Relaxed structures from a DFT study of the (11-21)[1-100] symmetric tilt grain boundary in hcp Os

They can include metastable forms and reference structures, such as a clean host or a free molecule. Learned potentials proposed many of the starting structures, and made any amorphous part.

One form of the boundary (Os40), relaxed in r2SCAN:
{"group": "P2_1/c", "cell": {"a": 4.742, "b": 26.214, "c": 5.113, "beta": 117.63}, "sites": [["Os", "4e", 0.0381, 0.5872, 0.4094], ["Os", "4e", 0.0525, 0.5122, 0.7726], ["Os", "4e", 0.1374, 0.6873, 0.5917], ["Os", "4e", 0.146, 0.6122, 0.9565], ["Os", "4e", 0.2313, 0.7093, 0.1433], ["Os", "4e", 0.3018, 0.2354, 0.8183], ["Os", "4e", 0.3187, 0.1623, 0.4518], ["Os", "4e", 0.4022, 0.0621, 0.6364], ["Os", "4e", 0.4109, 0.1367, 0.9941], ["Os", "4e", 0.4925, 0.537, 0.3178]]}

One form of the boundary (Os40), relaxed in r2SCAN:
{"group": "P2_1/c", "cell": {"a": 4.742, "b": 26.214, "c": 5.113, "beta": 117.63}, "sites": [["Os", "4e", 0.0075, 0.537, 0.1822], ["Os", "4e", 0.0891, 0.1367, 0.5059], ["Os", "4e", 0.0978, 0.0621, 0.8636], ["Os", "4e", 0.1813, 0.1623, 0.0482], ["Os", "4e", 0.1982, 0.2354, 0.6817], ["Os", "4e", 0.2687, 0.7093, 0.3568], ["Os", "4e", 0.354, 0.6122, 0.5435], ["Os", "4e", 0.3626, 0.6873, 0.9083], ["Os", "4e", 0.4475, 0.5122, 0.7274], ["Os", "4e", 0.4619, 0.5872, 0.0906]]}

The cleaved cell (Os40), relaxed in r2SCAN:
40
Lattice="4.7424 0 0 2.3712 4.5294 0 0 0 39.2136" pbc="T T F"
Os 2.559 1.935 7.051
Os 5.747 4.041 7.576
Os 4.959 1.574 8.132
Os 3.377 3.597 8.762
Os 2.554 1.126 9.484
Os 5.719 3.19 10.114
Os 4.935 0.71 10.771
Os 3.356 2.77 11.416
Os 2.565 0.3 12.089
Os 5.728 2.362 12.727
Os 2.564 4.42 13.37
Os 3.356 1.95 14.025
Os 4.931 4.004 14.682
Os 0.983 1.535 15.345
Os 2.569 3.585 15.993
Os 3.372 1.098 16.636
Os 4.887 3.174 17.309
Os 1.018 0.709 17.96
Os 2.529 2.741 18.537
Os 3.474 0.309 19.232
Os 4.638 2.587 19.995
Os 1.342 0.505 20.671
Os 2.202 3.005 21.247
Os 3.698 0.934 21.909
Os 4.546 3.392 22.578
Os 1.377 1.352 23.22
Os 2.162 3.828 23.87
Os 3.737 1.769 24.533
Os 4.532 4.244 25.189
Os 1.369 2.185 25.842
Os 4.532 0.126 26.487
Os 3.741 2.594 27.125
Os 2.16 0.535 27.798
Os 6.109 3.004 28.443
Os 4.522 0.954 29.1
Os 3.728 3.42 29.73
Os 2.179 1.362 30.452
Os 6.132 3.868 31.082
Os 4.549 1.806 31.638
Os 3.732 4.229 32.163

The cleaved cell (Os22), relaxed in r2SCAN:
22
Lattice="4.7424 0 0 -2.3712 4.5294 0 0 0 27.3548" pbc="T T F"
Os 3.955 1.474 7.02
Os -1.601 3.894 7.547
Os 1.555 1.833 8.103
Os 0.767 4.342 8.738
Os -0.784 2.283 9.457
Os 0.791 0.22 10.088
Os 1.582 2.696 10.743
Os 3.158 0.634 11.385
Os -0.795 3.105 12.056
Os 0.788 1.044 12.694
Os 1.578 3.518 13.345
Os 3.159 1.436 14.01
Os -0.793 3.91 14.66
Os 0.789 1.849 15.299
Os 1.579 4.32 15.97
Os 3.154 2.257 16.611
Os 1.575 0.204 17.267
Os 0.778 2.671 17.898
Os 3.969 0.611 18.617
Os -1.561 3.121 19.251
Os 1.596 1.059 19.808
Os 0.781 3.479 20.334
